Relaxed structures: Sc2InN

The outermost plane of In on both faces of a (10-10) film of Sc2InN was replaced by Al, Ga or Tl. The film has 40 atoms in its cell. They relaxed, at the in-plane lattice that an earlier step gave it.

A (10-10) film of Sc2InN, about 14 Å thick (on the ordered crystal's own axes), relaxed in PBEsol:
40
Lattice="3.2338 0 0 0 14.7778 0 0 0 26.0693" pbc="T T F"
In 0 3.694 6.505
Sc 0 8.691 6.676
Sc 0 13.475 6.676
N 1.617 7.621 7.439
N 1.617 14.546 7.439
Sc 0 1.091 8.314
Sc 0 6.298 8.314
In 0 11.083 8.401
In 1.617 3.694 9.234
Sc 1.617 8.634 9.38
Sc 1.617 13.533 9.38
N 0 7.403 10.241
N 0 14.763 10.241
Sc 1.617 1.179 11.133
Sc 1.617 6.21 11.133
In 1.617 11.083 11.234
In 0 3.694 12.021
Sc 0 8.586 12.137
Sc 0 13.581 12.137
N 1.617 0 13.035
N 1.617 7.389 13.035
Sc 0 1.197 13.932
Sc 0 6.192 13.932
In 0 11.083 14.048
In 1.617 3.694 14.836
Sc 1.617 8.568 14.937
Sc 1.617 13.599 14.937
N 0 0.014 15.828
N 0 7.374 15.828
Sc 1.617 1.245 16.689
Sc 1.617 6.144 16.689
In 1.617 11.083 16.835
In 0 3.694 17.668
Sc 0 8.48 17.755
Sc 0 13.687 17.755
N 1.617 0.232 18.631
N 1.617 7.157 18.631
Sc 0 1.303 19.393
Sc 0 6.086 19.393
In 0 11.083 19.564

A (10-10) film of Sc2InN, about 14 Å thick (on the ordered crystal's own axes), relaxed in r2SCAN:
40
Lattice="3.2338 0 0 0 14.7778 0 0 0 26.0693" pbc="T T F"
In 0 3.694 6.385
Sc 0 8.728 6.578
Sc 0 13.439 6.578
N 1.617 7.652 7.368
N 1.617 14.514 7.368
Sc 0 1.099 8.227
Sc 0 6.29 8.227
In 0 11.083 8.348
In 1.617 3.694 9.166
Sc 1.617 8.639 9.328
Sc 1.617 13.527 9.328
N 0 7.403 10.195
N 0 14.763 10.195
Sc 1.617 1.189 11.096
Sc 1.617 6.2 11.096
In 1.617 11.083 11.195
In 0 3.694 12.014
Sc 0 8.596 12.133
Sc 0 13.571 12.133
N 1.617 0 13.035
N 1.617 7.389 13.035
Sc 0 1.207 13.937
Sc 0 6.182 13.937
In 0 11.083 14.056
In 1.617 3.694 14.874
Sc 1.617 8.577 14.973
Sc 1.617 13.589 14.973
N 0 0.014 15.874
N 0 7.374 15.874
Sc 1.617 1.25 16.741
Sc 1.617 6.139 16.741
In 1.617 11.083 16.904
In 0 3.694 17.721
Sc 0 8.488 17.842
Sc 0 13.679 17.842
N 1.617 0.263 18.701
N 1.617 7.126 18.701
Sc 0 1.339 19.492
Sc 0 6.05 19.492
In 0 11.083 19.684

A (10-10) film of Sc2InN, about 14 Å thick (on the ordered crystal's own axes), with Al for the outermost In, relaxed in PBEsol:
40
Lattice="3.2338 0 0 0 14.7778 0 0 0 26.0589" pbc="T T F"
Sc 0 8.66 6.663
Sc 0 13.506 6.663
Al 0 3.694 6.787
N 1.617 7.6 7.426
N 1.617 14.566 7.426
Sc 0 1.104 8.304
Sc 0 6.285 8.304
In 0 11.083 8.359
In 1.617 3.694 9.261
Sc 1.617 8.625 9.367
Sc 1.617 13.541 9.367
N 0 7.4 10.238
N 0 14.767 10.238
Sc 1.617 1.179 11.134
Sc 1.617 6.21 11.134
In 1.617 11.083 11.206
In 0 3.694 12.03
Sc 0 8.586 12.127
Sc 0 13.581 12.127
N 1.617 0 13.029
N 1.617 7.389 13.029
Sc 0 1.197 13.932
Sc 0 6.192 13.932
In 0 11.083 14.029
In 1.617 3.694 14.853
Sc 1.617 8.568 14.925
Sc 1.617 13.599 14.925
N 0 0.011 15.821
N 0 7.378 15.821
Sc 1.617 1.237 16.692
Sc 1.617 6.152 16.692
In 1.617 11.083 16.798
In 0 3.694 17.7
Sc 0 8.493 17.755
Sc 0 13.673 17.755
N 1.617 0.212 18.633
N 1.617 7.177 18.633
Al 0 11.083 19.272
Sc 0 1.272 19.396
Sc 0 6.117 19.396

A (10-10) film of Sc2InN, about 14 Å thick (on the ordered crystal's own axes), with Al for the outermost In, relaxed in r2SCAN:
40
Lattice="3.2338 0 0 0 14.7778 0 0 0 26.0589" pbc="T T F"
Sc 0 8.757 6.576
Sc 0 13.409 6.576
Al 0 3.694 6.686
N 1.617 7.67 7.35
N 1.617 14.497 7.35
Sc 0 1.093 8.197
Sc 0 6.296 8.197
In 0 11.083 8.375
In 1.617 3.694 9.181
Sc 1.617 8.633 9.324
Sc 1.617 13.534 9.324
N 0 7.401 10.192
N 0 14.766 10.192
Sc 1.617 1.189 11.092
Sc 1.617 6.2 11.092
In 1.617 11.083 11.194
In 0 3.694 12.012
Sc 0 8.595 12.125
Sc 0 13.572 12.125
N 1.617 0 13.029
N 1.617 7.389 13.029
Sc 0 1.206 13.934
Sc 0 6.183 13.934
In 0 11.083 14.047
In 1.617 3.694 14.865
Sc 1.617 8.578 14.967
Sc 1.617 13.589 14.967
N 0 0.012 15.866
N 0 7.377 15.866
Sc 1.617 1.244 16.735
Sc 1.617 6.145 16.735
In 1.617 11.083 16.878
In 0 3.694 17.684
Sc 0 8.482 17.862
Sc 0 13.685 17.862
N 1.617 0.281 18.709
N 1.617 7.108 18.709
Al 0 11.083 19.373
Sc 0 1.369 19.483
Sc 0 6.02 19.483

A (10-10) film of Sc2InN, about 14 Å thick (on the ordered crystal's own axes), with Ga for the outermost In, relaxed in PBEsol:
40
Lattice="3.2338 0 0 0 14.7778 0 0 0 26.0589" pbc="T T F"
Sc 0 8.658 6.667
Sc 0 13.508 6.667
Ga 0 3.694 6.825
N 1.617 7.589 7.421
N 1.617 14.578 7.421
Sc 0 1.117 8.301
Sc 0 6.272 8.301
In 0 11.083 8.359
In 1.617 3.694 9.287
Sc 1.617 8.618 9.363
Sc 1.617 13.549 9.363
N 0 7.394 10.236
N 0 14.773 10.236
Sc 1.617 1.18 11.136
Sc 1.617 6.209 11.136
In 1.617 11.083 11.198
In 0 3.694 12.037
Sc 0 8.584 12.124
Sc 0 13.583 12.124
N 1.617 0 13.029
N 1.617 7.389 13.029
Sc 0 1.195 13.935
Sc 0 6.194 13.935
In 0 11.083 14.022
In 1.617 3.694 14.861
Sc 1.617 8.569 14.923
Sc 1.617 13.598 14.923
N 0 0.005 15.823
N 0 7.384 15.823
Sc 1.617 1.229 16.696
Sc 1.617 6.16 16.696
In 1.617 11.083 16.772
In 0 3.694 17.699
Sc 0 8.506 17.758
Sc 0 13.661 17.758
N 1.617 0.2 18.638
N 1.617 7.189 18.638
Ga 0 11.083 19.234
Sc 0 1.27 19.392
Sc 0 6.119 19.392

A (10-10) film of Sc2InN, about 14 Å thick (on the ordered crystal's own axes), with Ga for the outermost In, relaxed in r2SCAN:
40
Lattice="3.2338 0 0 0 14.7778 0 0 0 26.0589" pbc="T T F"
Sc 0 8.725 6.571
Sc 0 13.442 6.571
Ga 0 3.694 6.726
N 1.617 7.639 7.347
N 1.617 14.528 7.347
Sc 0 1.116 8.202
Sc 0 6.273 8.202
In 0 11.083 8.337
In 1.617 3.694 9.216
Sc 1.617 8.625 9.315
Sc 1.617 13.542 9.315
N 0 7.396 10.191
N 0 14.77 10.191
Sc 1.617 1.188 11.097
Sc 1.617 6.201 11.097
In 1.617 11.083 11.171
In 0 3.694 12.019
Sc 0 8.596 12.122
Sc 0 13.571 12.122
N 1.617 0 13.029
N 1.617 7.389 13.029
Sc 0 1.207 13.937
Sc 0 6.182 13.937
In 0 11.083 14.04
In 1.617 3.694 14.888
Sc 1.617 8.577 14.962
Sc 1.617 13.59 14.962
N 0 0.007 15.868
N 0 7.381 15.868
Sc 1.617 1.236 16.744
Sc 1.617 6.153 16.744
In 1.617 11.083 16.843
In 0 3.694 17.722
Sc 0 8.505 17.857
Sc 0 13.661 17.857
N 1.617 0.25 18.712
N 1.617 7.139 18.712
Ga 0 11.083 19.333
Sc 0 1.336 19.488
Sc 0 6.053 19.488

A (10-10) film of Sc2InN, about 14 Å thick (on the ordered crystal's own axes), with Tl for the outermost In, relaxed in PBEsol:
40
Lattice="3.2338 0 0 0 14.7778 0 0 0 26.0589" pbc="T T F"
Tl 0 3.694 6.389
Sc 0 8.672 6.671
Sc 0 13.495 6.671
N 1.617 7.602 7.437
N 1.617 14.564 7.437
Sc 0 1.099 8.325
Sc 0 6.29 8.325
In 0 11.083 8.378
In 1.617 3.694 9.217
Sc 1.617 8.634 9.372
Sc 1.617 13.533 9.372
N 0 7.404 10.238
N 0 14.763 10.238
Sc 1.617 1.178 11.129
Sc 1.617 6.211 11.129
In 1.617 11.083 11.221
In 0 3.694 12.007
Sc 0 8.587 12.132
Sc 0 13.58 12.132
N 1.617 0 13.029
N 1.617 7.389 13.029
Sc 0 1.198 13.927
Sc 0 6.191 13.927
In 0 11.083 14.052
In 1.617 3.694 14.838
Sc 1.617 8.567 14.93
Sc 1.617 13.6 14.93
N 0 0.015 15.821
N 0 7.374 15.821
Sc 1.617 1.245 16.687
Sc 1.617 6.144 16.687
In 1.617 11.083 16.841
In 0 3.694 17.681
Sc 0 8.488 17.734
Sc 0 13.679 17.734
N 1.617 0.213 18.622
N 1.617 7.175 18.622
Sc 0 1.283 19.388
Sc 0 6.106 19.388
Tl 0 11.083 19.67

A (10-10) film of Sc2InN, about 14 Å thick (on the ordered crystal's own axes), with Tl for the outermost In, relaxed in r2SCAN:
40
Lattice="3.2338 0 0 0 14.7778 0 0 0 26.0589" pbc="T T F"
Tl 0 3.694 6.259
Sc 0 8.701 6.571
Sc 0 13.466 6.571
N 1.617 7.628 7.366
N 1.617 14.539 7.366
Sc 0 1.107 8.243
Sc 0 6.282 8.243
In 0 11.083 8.319
In 1.617 3.694 9.149
Sc 1.617 8.639 9.319
Sc 1.617 13.528 9.319
N 0 7.404 10.193
N 0 14.762 10.193
Sc 1.617 1.187 11.094
Sc 1.617 6.202 11.094
In 1.617 11.083 11.18
In 0 3.694 11.997
Sc 0 8.598 12.126
Sc 0 13.569 12.126
N 1.617 0 13.029
N 1.617 7.389 13.029
Sc 0 1.209 13.932
Sc 0 6.18 13.932
In 0 11.083 14.062
In 1.617 3.694 14.879
Sc 1.617 8.576 14.965
Sc 1.617 13.59 14.965
N 0 0.015 15.866
N 0 7.373 15.866
Sc 1.617 1.25 16.74
Sc 1.617 6.139 16.74
In 1.617 11.083 16.91
In 0 3.694 17.74
Sc 0 8.496 17.816
Sc 0 13.671 17.816
N 1.617 0.239 18.693
N 1.617 7.15 18.693
Sc 0 1.312 19.487
Sc 0 6.077 19.487
Tl 0 11.083 19.8
